Trigonal BaGeV2O8 from first principles

BaGeV2O8 was derived from BaTiV2O8 (P-3m1; itself a constructed crystal) by replacing Ti by Ge.

How was it computed?
VASP relaxed the cell in r2SCAN, with PBE PAW potentials (O, V_sv, Ge_d, Ba_sv_GW), a 520 eV cutoff, Gaussian smearing of 0.02 eV. That geometry also served for the hybrid HSE06 (VASP). A copy was also relaxed with PBEsol (VASP).

Computing times, on virtual CPUs of a shared Intel Xeon server
Method | k-points | One run
r2SCAN (VASP) | 5×5×3 | 4.6 min on 1 CPU
PBEsol (VASP) | 5×5×3 | 2.4 min on 1 CPU
TASK (VASP) | 5×5×3 | 17 min on 1 CPU
HSE06 (VASP) | 3×3×2 | 4.6 min on 12 CPUs
HSE12 (VASP) | 3×3×2 | 5.1 min on 12 CPUs
One run is the wall time to compute the 12-atom cell from scratch, at fixed geometry with those k-points, plus any analysis of its bands, orbitals and charges, which differs between methods.

What does the calculation predict?
Property | r2SCAN | HSE06 | PBEsol
Band gap (eV) | 3.40 | 4.58 | 3.03
Formation energy (eV/atom) | −2.613 | n/a | −2.464
Volume per atom (Å³) | 15.08 | n/a | 14.93
Mean static permittivity | n/a | n/a | 12.3
Bulk modulus (GPa) | 85 | n/a | 80
Mean electronic permittivity | n/a | n/a | 3.79

In r2SCAN the gap is indirect; the valence edge is mainly O p; the conduction edge is mainly V d. TASK in the program GPAW has no result, as it didn't converge within the allowed steps. mBJ in the program VASP has no result, as it failed a test of convergence.

What is known of its stability?
At 0 K, PBEsol finds it unstable, with imaginary vibration at the zone centre (down to 72i cm⁻¹).

Where are the atoms?
The crystal is trigonal (P-3m1). Its primitive cell in POSCAR format:
BaGeV2O8
1.0
5.4216 0 0
-2.7108 4.6953 0
0 0 7.1089
O Ge V Ba
8 1 2 1
Direct
0.3333 0.6667 0.0364
0.6667 0.3333 0.9636
0.1575 0.8425 0.3396
0.8425 0.1575 0.6604
0.1575 0.315 0.3396
0.8425 0.685 0.6604
0.685 0.8425 0.3396
0.315 0.1575 0.6604
0 0 0.5
0.3333 0.6667 0.2694
0.6667 0.3333 0.7306
0 0 0